Relaxed point defects in TaWNC (P-6)

Each is one defect in a periodic cell, named by the atoms that it adds and removes. Nearby atoms may have rearranged, and its site needn't be the most stable one. Unless it was free, the lattice is the bulk crystal's, which may come from another functional.

Cu in place of one Ta atom (C24CuN24Ta23W24), relaxed in r2SCAN:
96
Lattice="5.2125 9.0283 0 5.2125 -9.0283 0 0 0 -11.5016" pbc="T T T"
Ta 5.203 -6.028 -10.053
Ta 2.603 -1.492 -10.053
Ta 7.832 -1.508 -10.053
W 5.212 -3.009 -10.022
W 2.608 1.497 -10.029
W 7.824 1.51 -10.029
Ta 5.212 3.009 -10.04
W 5.205 6.021 -10.029
C 4.622 -4.491 -8.631
C 6.791 -2.78 -8.631
C 4.224 -1.757 -8.631
C 2.007 0.026 -8.635
W 5.217 0.002 -8.625
C 7.238 0.022 -8.626
C 4.182 1.736 -8.629
C 9.399 1.725 -8.635
C 1.613 2.749 -8.626
C 6.831 2.754 -8.629
W 2.605 4.509 -8.625
C 4.624 4.538 -8.629
W 7.815 4.518 -8.625
C 6.787 6.257 -8.626
C 4.232 7.277 -8.635
W 0 0 -8.545
Ta 5.209 -6.018 -7.213
W 5.212 -3.009 -7.233
Ta 2.609 -1.502 -7.213
Ta 7.82 -1.508 -7.213
W 2.608 1.504 -7.234
W 7.819 1.507 -7.234
Ta 5.212 3.009 -7.212
W 5.211 6.018 -7.234
Ta 2.606 -4.512 -5.751
N 4.639 -4.48 -5.751
N 6.773 -2.771 -5.751
N 4.226 -1.778 -5.751
Ta 0 0 -5.751
N 2.044 0.033 -5.751
Ta 5.214 -0.001 -5.751
N 7.246 0.03 -5.751
N 4.172 1.746 -5.751
N 9.375 1.754 -5.751
N 1.616 2.738 -5.751
N 6.827 2.74 -5.751
Ta 2.605 4.513 -5.751
N 4.639 4.543 -5.751
N 6.776 6.26 -5.751
N 4.219 7.242 -5.751
Ta 5.209 -6.018 -4.289
W 5.212 -3.009 -4.269
Ta 2.609 -1.502 -4.289
Ta 7.82 -1.508 -4.289
W 2.608 1.504 -4.268
W 7.819 1.507 -4.268
Ta 5.212 3.009 -4.289
W 5.211 6.018 -4.268
W 0 0 -2.956
C 4.622 -4.491 -2.871
C 6.791 -2.78 -2.871
C 4.224 -1.757 -2.871
C 2.007 0.026 -2.867
W 5.217 0.002 -2.877
C 7.238 0.022 -2.876
C 4.182 1.736 -2.873
C 9.399 1.725 -2.867
C 1.613 2.749 -2.876
C 6.831 2.754 -2.873
W 2.605 4.509 -2.877
C 4.624 4.538 -2.873
W 7.815 4.518 -2.877
C 6.787 6.257 -2.876
C 4.232 7.277 -2.867
W 5.212 -3.009 -1.48
W 2.608 1.497 -1.472
W 7.824 1.51 -1.472
Ta 5.212 3.009 -1.461
W 5.205 6.021 -1.472
Ta 5.203 -6.028 -1.449
Ta 2.603 -1.492 -1.449
Ta 7.832 -1.508 -1.449
N 4.636 -4.476 0
N 6.771 -2.775 0
N 4.231 -1.777 0
Cu 0 0 0
N 2.036 0.039 0
Ta 5.214 0.002 0
N 7.25 0.029 0
N 4.176 1.748 0
N 9.373 1.744 0
N 1.613 2.735 0
N 6.823 2.743 0
Ta 2.607 4.512 0
N 4.639 4.537 0
Ta 7.816 4.515 0
N 6.774 6.264 0
N 4.228 7.246 0

Cu in place of one W atom (C24CuN24Ta24W23), relaxed in r2SCAN:
96
Lattice="5.2125 9.0283 0 5.2125 -9.0283 0 0 0 -11.5016" pbc="T T T"
N 2.024 0.03 -11.495
N 9.387 1.738 -11.495
N 4.227 7.26 -11.495
Ta 5.207 -6.026 -10.035
W 5.212 -3.009 -10.024
Ta 2.603 -1.497 -10.035
Ta 7.827 -1.506 -10.035
W 2.609 1.499 -10.015
W 7.822 1.51 -10.015
Ta 5.212 3.009 -10.045
W 5.206 6.019 -10.015
C 4.62 -4.488 -8.626
C 6.789 -2.783 -8.626
C 4.228 -1.757 -8.626
Cu 0 0 -8.626
C 2.001 0.038 -8.626
W 5.217 0.002 -8.626
C 7.244 0.024 -8.626
C 4.193 1.738 -8.626
C 9.391 1.714 -8.626
C 1.612 2.743 -8.626
C 6.823 2.762 -8.626
W 2.606 4.509 -8.626
C 4.621 4.528 -8.626
W 7.815 4.517 -8.626
C 6.782 6.261 -8.626
C 4.245 7.276 -8.626
Ta 5.207 -6.026 -7.217
W 5.212 -3.009 -7.228
Ta 2.603 -1.497 -7.217
Ta 7.827 -1.506 -7.217
W 2.609 1.499 -7.238
W 7.822 1.51 -7.238
Ta 5.212 3.009 -7.208
W 5.206 6.019 -7.238
N 2.024 0.03 -5.757
N 9.387 1.738 -5.757
N 4.227 7.26 -5.757
Ta 2.607 -4.513 -5.745
N 4.638 -4.483 -5.749
Ta 7.817 -4.514 -5.745
N 6.776 -2.77 -5.749
N 4.223 -1.775 -5.749
Ta 0 0 -5.715
Ta 5.213 -0.001 -5.745
N 7.242 0.031 -5.744
N 4.173 1.742 -5.745
N 1.618 2.741 -5.744
N 6.83 2.743 -5.745
N 4.635 4.544 -5.745
N 6.777 6.256 -5.744
Ta 5.213 -6.019 -4.294
W 5.212 -3.009 -4.271
Ta 2.606 -1.505 -4.294
Ta 7.818 -1.504 -4.294
W 2.607 1.505 -4.276
W 7.818 1.505 -4.276
Ta 5.212 3.009 -4.289
W 5.213 6.018 -4.276
W 2.608 -4.516 -2.875
C 4.627 -4.49 -2.875
C 6.788 -2.776 -2.875
C 4.223 -1.762 -2.875
W 0 0 -2.875
C 2.024 0.024 -2.875
W 5.21 -0.001 -2.875
C 7.228 0.025 -2.875
C 4.182 1.736 -2.875
C 9.392 1.741 -2.875
C 1.621 2.756 -2.875
C 6.831 2.754 -2.875
W 2.607 4.516 -2.875
C 4.625 4.539 -2.875
C 6.789 6.247 -2.875
C 4.222 7.263 -2.875
Ta 5.213 -6.019 -1.457
W 5.212 -3.009 -1.48
Ta 2.606 -1.505 -1.457
Ta 7.818 -1.504 -1.457
W 2.607 1.505 -1.475
W 7.818 1.505 -1.475
Ta 5.212 3.009 -1.462
W 5.213 6.018 -1.475
Ta 2.607 -4.513 -0.006
N 4.638 -4.483 -0.002
Ta 7.817 -4.514 -0.006
N 6.776 -2.77 -0.002
N 4.223 -1.775 -0.002
Ta 0 0 -0.036
Ta 5.213 -0.001 -0.006
N 7.242 0.031 -0.007
N 4.173 1.742 -0.005
N 1.618 2.741 -0.007
N 6.83 2.743 -0.005
N 4.635 4.544 -0.005
N 6.777 6.256 -0.007

Cu in place of one C atom (C23CuN24Ta24W24), relaxed in r2SCAN:
96
Lattice="5.2125 9.0283 0 5.2125 -9.0283 0 0 0 -11.5016" pbc="T T T"
N 9.395 1.732 -11.49
N 4.229 7.259 -11.496
Ta 0.045 -0.004 -11.45
Ta 2.633 -1.644 -10.091
W 2.677 1.671 -10.092
Ta 5.217 -6.015 -10.045
W 5.224 -3.025 -10.03
Ta 7.784 -1.515 -10.041
W 7.796 1.509 -10.021
Ta 5.241 3.033 -10.049
W 5.208 6.008 -10.031
C 4.619 -4.497 -8.625
W 7.813 -4.494 -8.625
C 6.764 -2.78 -8.625
C 4.214 -1.802 -8.625
C 9.352 -1.845 -8.625
W 5.132 0.012 -8.625
C 7.176 0.023 -8.625
W 10.132 -0.028 -8.626
Cu 1.921 0.058 -8.625
C 4.19 1.806 -8.625
C 9.34 1.789 -8.625
C 1.627 2.788 -8.625
C 6.822 2.755 -8.625
C 4.621 4.54 -8.625
W 7.815 4.495 -8.625
C 6.778 6.213 -8.625
Ta 5.217 -6.015 -7.205
W 5.224 -3.025 -7.22
Ta 2.633 -1.644 -7.159
Ta 7.784 -1.515 -7.209
W 7.796 1.509 -7.23
W 2.677 1.671 -7.159
Ta 5.241 3.033 -7.202
W 5.208 6.008 -7.219
Ta 0.045 -0.004 -5.801
N 9.395 1.732 -5.76
N 4.229 7.259 -5.755
Ta 2.615 -4.521 -5.733
N 4.645 -4.487 -5.744
N 6.782 -2.766 -5.739
N 4.249 -1.796 -5.722
N 2.089 0.035 -5.747
Ta 5.208 0.003 -5.743
N 7.234 0.031 -5.747
N 4.217 1.776 -5.705
N 6.846 2.735 -5.739
N 1.605 2.774 -5.704
Ta 2.612 4.524 -5.733
N 4.647 4.548 -5.741
N 6.767 6.231 -5.712
Ta 5.213 -6.023 -4.288
W 5.227 -3.012 -4.266
Ta 2.616 -1.501 -4.283
Ta 7.83 -1.499 -4.292
W 2.621 1.511 -4.268
W 7.835 1.499 -4.273
Ta 5.236 3.017 -4.282
W 5.213 6.023 -4.269
W 2.62 -4.513 -2.874
C 4.635 -4.492 -2.874
C 6.802 -2.772 -2.874
C 4.235 -1.762 -2.874
W 0.021 -0.001 -2.875
C 2.036 0.032 -2.874
W 5.222 0 -2.875
C 7.239 0.025 -2.874
C 4.198 1.74 -2.874
C 9.409 1.724 -2.874
C 1.628 2.76 -2.874
C 6.853 2.75 -2.874
W 2.621 4.52 -2.874
C 4.637 4.545 -2.874
C 6.795 6.25 -2.874
C 4.234 7.279 -2.874
Ta 5.213 -6.023 -1.461
W 5.227 -3.012 -1.482
Ta 2.616 -1.501 -1.465
Ta 7.83 -1.499 -1.457
W 2.621 1.511 -1.481
W 7.835 1.499 -1.476
Ta 5.236 3.017 -1.466
W 5.213 6.023 -1.48
Ta 2.615 -4.521 -0.015
N 4.645 -4.487 -0.004
N 6.782 -2.766 -0.01
N 4.249 -1.796 -0.027
N 2.089 0.035 -0.002
Ta 5.208 0.003 -0.006
N 7.234 0.031 -0.002
N 4.217 1.776 -0.044
N 6.846 2.735 -0.01
N 1.605 2.774 -0.045
Ta 2.612 4.524 -0.016
N 4.647 4.548 -0.008
N 6.767 6.231 -0.037

Cu in place of one N atom (C24CuN23Ta24W24), relaxed in r2SCAN:
96
Lattice="5.2125 9.0283 0 5.2125 -9.0283 0 0 0 -11.5016" pbc="T T T"
Ta 5.216 -6.016 -10.039
W 5.228 -3.03 -10.019
Ta 2.628 -1.651 -10.008
Ta 7.78 -1.508 -10.039
W 7.791 1.501 -10.025
W 2.666 1.669 -9.985
Ta 5.243 3.032 -10.035
W 5.207 6.002 -10.015
W 0.049 -0.003 -8.664
C 2.079 0.031 -8.653
W 2.614 -4.522 -8.61
C 4.628 -4.498 -8.62
C 6.792 -2.776 -8.612
C 4.247 -1.78 -8.601
W 5.207 0.002 -8.619
C 7.217 0.024 -8.619
C 9.403 1.717 -8.638
C 4.219 1.762 -8.589
C 1.608 2.782 -8.578
C 6.844 2.752 -8.61
W 2.613 4.525 -8.61
C 4.629 4.539 -8.613
C 6.777 6.225 -8.583
C 4.229 7.279 -8.633
Ta 5.203 -6.027 -7.207
W 5.223 -3.017 -7.222
Ta 2.612 -1.501 -7.205
Ta 7.826 -1.499 -7.209
W 2.615 1.51 -7.223
W 7.829 1.499 -7.228
Ta 5.232 3.019 -7.199
W 5.205 6.025 -7.223
Ta 2.616 -4.513 -5.751
N 4.644 -4.488 -5.751
N 6.785 -2.764 -5.751
N 4.229 -1.779 -5.751
Ta 0.02 -0.001 -5.751
N 2.048 0.036 -5.751
Ta 5.217 0 -5.751
N 7.247 0.031 -5.751
N 4.179 1.749 -5.751
N 9.387 1.729 -5.751
N 1.618 2.744 -5.751
N 6.848 2.734 -5.751
Ta 2.613 4.518 -5.751
N 4.644 4.553 -5.751
N 6.775 6.259 -5.751
N 4.223 7.265 -5.751
Ta 5.203 -6.027 -4.295
W 5.223 -3.017 -4.28
Ta 2.612 -1.501 -4.297
Ta 7.826 -1.499 -4.293
W 2.615 1.51 -4.278
W 7.829 1.499 -4.273
Ta 5.232 3.019 -4.302
W 5.205 6.025 -4.278
W 2.614 -4.522 -2.892
C 4.628 -4.498 -2.881
C 6.792 -2.776 -2.89
C 4.247 -1.78 -2.9
W 5.207 0.002 -2.883
C 7.217 0.024 -2.882
C 9.403 1.717 -2.863
C 4.219 1.762 -2.912
C 1.608 2.782 -2.923
C 6.844 2.752 -2.892
W 2.613 4.525 -2.892
C 4.629 4.539 -2.888
C 6.777 6.225 -2.918
C 4.229 7.279 -2.869
W 0.049 -0.003 -2.837
C 2.079 0.031 -2.849
Ta 5.216 -6.016 -1.463
W 5.228 -3.03 -1.483
Ta 2.628 -1.651 -1.493
Ta 7.78 -1.508 -1.462
W 7.791 1.501 -1.476
W 2.666 1.669 -1.517
Ta 5.243 3.032 -1.466
W 5.207 6.002 -1.486
N 6.84 -6.207 0
N 4.646 -4.494 0
Ta 7.824 -4.474 0
N 6.753 -2.762 0
N 9.341 -1.866 0
N 4.218 -1.843 0
Ta 5.118 0.004 0
N 7.182 0.029 0
Ta 10.13 -0.034 0
Cu 1.948 0.056 0
N 4.19 1.828 0
N 9.316 1.8 0
N 6.819 2.73 0
N 4.647 4.544 0
Ta 7.825 4.476 0
N 6.768 6.175 0
